Relaxed structures: Ru(0001) on MgGa2O4(001) (spinel structure)

The metal film is strained to fit the substrate, and the learned potential PET-MAD placed it. DFT then relaxed the substrate's upper half and the film's two nearest planes, with the rest of the film rigid.

The substrate's slab alone (32 Ga, 16 Mg and 64 O atoms), relaxed in r2SCAN+rVV10:
112
Lattice="5.8832 5.8832 0 -11.7663 11.7663 0 0 0 26.1445" pbc="T T F"
O 0.004 2.979 5.5
O 0.004 5.614 5.52
O -5.88 8.862 5.5
O -0.006 9.092 5.522
O -5.879 11.498 5.52
O -0.005 11.727 5.5
O -5.889 14.975 5.522
O -5.889 17.61 5.5
O -2.819 3.093 5.712
O 2.822 3.097 5.731
O -3.066 5.73 5.709
O 3.059 5.731 5.735
O -8.702 8.976 5.712
O -3.061 8.98 5.731
O -8.949 11.613 5.709
O -2.824 11.614 5.735
Mg -1.439 1.466 5.757
Mg 1.44 1.476 5.753
Ga -1.409 4.402 5.764
Ga 1.422 4.412 5.784
Mg -7.322 7.349 5.757
Mg -4.443 7.359 5.753
Ga -7.292 10.286 5.764
Ga -4.461 10.296 5.784
Ga -1.426 10.294 5.784
Ga 1.407 10.305 5.764
Ga -7.309 16.177 5.784
Ga -4.476 16.188 5.764
Mg -0.001 7.354 6.497
Mg -5.885 13.237 6.497
O -4.273 4.397 7.688
O -1.611 4.428 7.688
O 1.621 4.428 7.715
O 4.261 4.395 7.716
O -10.156 10.281 7.688
O -7.494 10.312 7.688
O -4.262 10.312 7.715
O -1.622 10.278 7.716
Ga -2.906 5.873 7.773
Ga 2.908 5.879 7.814
O -4.199 7.348 7.779
O -1.558 7.348 7.798
O 1.556 7.36 7.799
O 4.197 7.361 7.781
Ga -2.91 8.829 7.816
Ga 2.905 8.835 7.774
Ga -8.789 11.757 7.773
Ga -2.975 11.763 7.814
O -10.082 13.231 7.779
O -7.441 13.232 7.798
O -4.327 13.243 7.799
O -1.686 13.244 7.781
Ga -8.793 14.712 7.816
Ga -2.978 14.718 7.774
Mg 0 4.412 8.787
Mg -5.883 10.296 8.787
Mg 0 10.296 8.787
Mg -5.883 16.179 8.787
Ga -1.467 1.504 9.755
O -2.935 5.97 9.774
O 2.935 6.099 9.793
Ga -4.417 7.321 9.757
Ga -1.461 7.318 9.798
Ga -7.35 7.388 9.755
Ga 1.46 7.39 9.798
O -2.936 8.61 9.794
O 2.935 8.739 9.774
O -8.819 11.853 9.774
O -2.948 11.982 9.793
Ga -10.3 13.204 9.757
Ga -7.344 13.202 9.798
Ga -4.423 13.273 9.798
O -8.819 14.493 9.794
O -2.948 14.622 9.774
O 0.015 0.151 9.858
O -0.016 2.79 9.859
O -5.868 6.034 9.858
O -0.016 6.023 9.886
O -5.899 8.673 9.859
O 0.015 8.685 9.886
O -5.9 11.906 9.886
O -5.868 14.568 9.886
Mg -2.942 4.412 11.073
Mg -8.825 10.296 11.073
O -1.318 1.354 11.842
O 1.317 1.589 11.843
Ga -0.002 2.989 11.79
Mg 2.936 2.972 11.819
Ga 0.009 5.821 11.811
Mg 2.946 5.853 11.819
O -7.201 7.237 11.842
O -4.566 7.472 11.843
Ga -5.885 8.872 11.79
Mg -2.947 8.855 11.819
Ga -0.009 8.887 11.81
Ga -5.874 11.705 11.811
Mg -2.937 11.736 11.819
Ga 0.001 11.72 11.79
Ga -5.892 14.77 11.81
Ga -5.882 17.603 11.79
O 1.319 7.231 11.864
O -1.319 7.479 11.863
O -4.565 13.114 11.864
O -7.202 13.362 11.863
O -1.205 4.409 12.05
O 1.432 4.408 12.072
O -7.088 10.292 12.05
O -4.452 10.291 12.072
O -1.433 10.301 12.072
O 1.203 10.301 12.05
O -7.316 16.184 12.072
O -4.68 16.184 12.05

The strained film alone (84 Ru atoms), relaxed in r2SCAN+rVV10:
84
Lattice="5.8832 5.8832 0 -11.7663 11.7663 0 0 0 26.1445" pbc="T T F"
Ru 0.676 0.863 14.485
Ru 2.637 2.824 14.485
Ru -0.165 3.384 14.485
Ru -2.966 3.944 14.485
Ru 4.598 4.785 14.485
Ru 1.796 5.345 14.485
Ru -1.005 5.905 14.485
Ru -3.807 6.466 14.485
Ru -6.608 7.026 14.485
Ru 3.757 7.306 14.485
Ru 0.956 7.866 14.485
Ru -1.846 8.427 14.485
Ru -4.647 8.987 14.485
Ru -7.449 9.547 14.485
Ru 0.115 10.388 14.485
Ru -2.686 10.948 14.485
Ru -5.488 11.508 14.485
Ru -8.289 12.069 14.485
Ru -3.526 13.47 14.485
Ru -6.328 14.03 14.485
Ru -4.367 15.991 14.485
Ru -0.572 1.861 16.503
Ru 1.389 3.822 16.503
Ru -1.412 4.382 16.503
Ru -4.214 4.943 16.503
Ru 3.35 5.783 16.503
Ru 0.549 6.344 16.503
Ru -2.253 6.904 16.503
Ru -5.054 7.464 16.503
Ru -7.856 8.024 16.503
Ru 2.51 8.305 16.503
Ru -0.292 8.865 16.503
Ru -3.093 9.425 16.503
Ru -5.895 9.985 16.503
Ru -8.696 10.546 16.503
Ru -1.132 11.386 16.503
Ru -3.934 11.947 16.503
Ru -6.735 12.507 16.503
Ru -9.537 13.067 16.503
Ru -4.774 14.468 16.503
Ru -7.576 15.028 16.503
Ru -5.615 16.989 16.503
Ru 0.675 0.863 18.593
Ru 2.636 2.824 18.593
Ru -0.165 3.384 18.593
Ru -2.967 3.945 18.593
Ru 4.597 4.785 18.593
Ru 1.796 5.346 18.593
Ru -1.006 5.906 18.593
Ru -3.807 6.466 18.593
Ru -6.609 7.026 18.593
Ru 3.757 7.307 18.593
Ru 0.955 7.867 18.593
Ru -1.846 8.427 18.593
Ru -4.648 8.987 18.593
Ru -7.449 9.548 18.593
Ru 0.115 10.388 18.593
Ru -2.687 10.949 18.593
Ru -5.488 11.509 18.593
Ru -8.29 12.069 18.593
Ru -3.527 13.47 18.593
Ru -6.329 14.03 18.593
Ru -4.368 15.991 18.593
Ru -0.539 1.89 20.721
Ru 1.422 3.851 20.721
Ru -1.379 4.412 20.721
Ru -4.181 4.972 20.721
Ru 3.383 5.812 20.721
Ru 0.582 6.373 20.721
Ru -2.22 6.933 20.721
Ru -5.021 7.493 20.721
Ru -7.823 8.054 20.721
Ru 2.543 8.334 20.721
Ru -0.259 8.894 20.721
Ru -3.06 9.454 20.721
Ru -5.862 10.015 20.721
Ru -8.663 10.575 20.721
Ru -1.099 11.416 20.721
Ru -3.901 11.976 20.721
Ru -6.702 12.536 20.721
Ru -9.504 13.096 20.721
Ru -4.741 14.497 20.721
Ru -7.543 15.058 20.721
Ru -5.582 17.019 20.721
